Relaxed structures: P63/mmc InGaO3(10-10) on Pbam Pb3O4(110)

1 cell of InGaO3(10-10) on 1 of Pb3O4(110), with [1-210] along [001]; the film is strained by +3.5% and −0.2% in the plane and −1.5% along its normal. The learned potential PET-MAD placed the film on the substrate, for up to three pairs of terminations. DFT then relaxed up to 6 Å on each side of the interface, with the rest of the substrate held and the rest of the film rigid, and the same atoms of each slab alone.

The interface (14 Ga, 14 In, 74 O and 24 Pb atoms), relaxed in r2SCAN+rVV10:
126
Lattice="3.439 0 0 0 12.0012 0 0 0 56" pbc="T T F"
O 3.436 10.559 7.343
Pb 1.721 3.037 7.48
Pb 1.718 9.082 7.561
O 1.721 5.42 7.838
O 1.72 1.005 8.808
O 0.003 3.388 8.937
Pb 0.001 5.602 9.177
Pb 3.438 11.629 9.169
O 0 7.763 9.449
O 1.717 10.24 9.595
O 1.72 5.706 10.629
Pb 1.72 2.165 10.957
Pb 1.719 8.104 11.004
O 0.001 0.591 11.104
O 0 6.723 12.903
Pb 1.72 11.207 13.021
Pb 1.72 5.146 13.108
O 1.72 1.618 13.402
O 1.72 9.086 14.413
O 0 11.577 14.567
Pb 0 1.723 14.82
Pb 0 7.724 14.82
O 0 3.872 15.072
O 1.72 6.362 15.226
O 1.72 1.829 16.238
Pb 1.72 10.302 16.532
Pb 1.72 4.242 16.618
O 0 8.726 16.737
O 0 2.861 18.509
Pb 1.72 7.345 18.628
Pb 1.72 1.284 18.715
O 1.72 9.757 19.009
O 1.72 5.224 20.02
O 0 7.715 20.174
Pb 0 3.862 20.426
Pb 0 9.863 20.426
O 0 0.009 20.679
O 1.72 2.5 20.833
O 1.72 9.968 21.844
Pb 1.72 6.44 22.138
Pb 1.72 0.38 22.225
O 0 4.864 22.343
Pb 1.724 3.485 24.116
O 0.003 10.992 24.177
Pb 1.722 9.466 24.384
O 1.723 5.885 24.579
O 1.723 1.339 25.608
O 0.004 3.843 25.682
Pb 0.004 5.999 26.009
Pb 0.003 11.986 26.126
O 0.004 8.132 26.417
O 1.723 10.631 26.5
O 1.723 6.045 27.394
Pb 1.722 2.88 27.498
O 0.004 1.237 27.889
Pb 1.723 8.361 27.931
O 0.011 3.102 29.74
O 0.01 11.116 29.73
Ga 0.009 1.034 29.774
O 1.729 1.103 30.646
In 1.73 4.091 30.706
O 1.732 7.116 30.729
In 1.73 10.262 30.704
Ga 0.012 7.14 31.533
O 0.011 9.144 31.541
O 0.011 5.127 31.551
Ga 1.73 1.139 32.576
O 1.73 3.078 32.596
O 1.73 11.196 32.627
O 0.011 1.144 33.437
In 0.011 4.158 33.494
O 0.011 7.131 33.506
In 0.011 10.087 33.493
O 1.73 5.178 34.405
Ga 1.731 7.128 34.414
O 1.73 9.076 34.408
Ga 0.011 1.128 35.337
O 0.01 3.095 35.374
O 0.011 11.163 35.373
O 1.731 1.128 36.248
In 1.73 4.128 36.304
In 1.73 10.13 36.303
O 1.73 7.129 36.36
O 0.011 5.163 37.233
O 0.011 9.096 37.235
Ga 0.011 7.129 37.271
Ga 1.731 1.128 38.17
O 1.73 3.095 38.207
O 1.73 11.163 38.206
O 0.012 1.128 39.081
In 0.01 4.128 39.137
In 0.011 10.13 39.136
O 0.01 7.129 39.193
O 1.73 5.163 40.066
Ga 1.73 7.129 40.104
O 1.73 9.096 40.068
Ga 0.011 1.128 41.003
O 0.01 3.095 41.04
O 0.011 11.163 41.039
O 1.731 1.128 41.914
In 1.73 4.128 41.97
O 1.73 7.129 42.026
In 1.73 10.13 41.969
O 0.011 5.163 42.899
Ga 0.011 7.129 42.937
O 0.011 9.096 42.901
Ga 1.731 1.127 43.869
O 1.73 3.077 43.878
O 1.73 11.179 43.879
O 0.011 1.128 44.788
In 0.011 4.077 44.804
O 0.011 7.128 44.809
In 0.011 10.18 44.805
O 1.731 5.187 45.641
Ga 1.73 7.128 45.601
O 1.731 9.069 45.641
Ga 0.011 1.127 46.751
O 0.011 3.247 46.835
O 0.011 11.009 46.838
O 1.73 1.133 47.413
O 1.733 7.13 47.496
In 1.731 4.324 47.631
In 1.732 9.927 47.632
Ga 0.014 7.128 48.318
O 0.014 5.306 48.638
O 0.015 8.947 48.644

The strained slab of P63/mmc InGaO3(10-10) alone (14 Ga, 14 In and 42 O atoms), relaxed in r2SCAN+rVV10:
70
Lattice="3.439 0 0 0 12.0012 0 0 0 33.6" pbc="T T F"
O 0.012 2.949 7.313
O 0.013 11.311 7.312
Ga 0.013 1.129 7.625
In 1.731 3.936 8.313
In 1.732 10.325 8.313
O 1.732 1.129 8.44
O 1.731 7.127 8.527
O 0.011 5.022 9.104
O 0.012 9.236 9.102
Ga 0.011 7.129 9.185
Ga 1.732 1.129 10.333
O 1.731 3.07 10.292
O 1.731 11.189 10.293
O 0.012 1.129 11.125
In 0.011 4.183 11.134
O 0.011 7.13 11.149
In 0.011 10.075 11.133
O 1.73 5.186 12.057
Ga 1.731 7.129 12.066
O 1.731 9.073 12.057
Ga 0.012 1.129 13
O 0.011 3.096 13.037
O 0.011 11.164 13.036
O 1.732 1.129 13.911
In 1.73 4.129 13.967
O 1.73 7.13 14.023
In 1.731 10.131 13.966
O 0.011 5.164 14.896
Ga 0.011 7.13 14.934
O 0.011 9.097 14.898
Ga 1.731 1.129 15.833
O 1.73 3.096 15.87
O 1.731 11.164 15.869
O 0.012 1.129 16.744
In 0.011 4.129 16.8
In 0.011 10.131 16.799
O 0.011 7.13 16.856
O 1.73 5.164 17.729
O 1.731 9.097 17.731
Ga 1.73 7.13 17.767
Ga 0.012 1.129 18.666
O 0.011 3.096 18.703
O 0.011 11.164 18.702
O 1.732 1.129 19.577
In 1.73 4.129 19.634
In 1.731 10.131 19.632
O 1.73 7.13 19.689
O 0.011 5.164 20.563
Ga 0.011 7.13 20.601
O 0.011 9.097 20.564
Ga 1.732 1.129 21.532
O 1.731 3.079 21.541
O 1.73 11.18 21.542
O 0.011 1.129 22.451
In 0.011 4.078 22.468
O 0.011 7.13 22.472
In 0.011 10.181 22.468
O 1.732 5.188 23.304
Ga 1.731 7.129 23.265
O 1.731 9.07 23.304
Ga 0.011 1.128 24.414
O 0.012 3.248 24.498
O 0.011 11.01 24.501
O 1.731 1.134 25.077
O 1.734 7.131 25.16
In 1.732 4.325 25.294
In 1.733 9.928 25.295
Ga 0.014 7.129 25.981
O 0.014 5.307 26.301
O 0.016 8.948 26.307
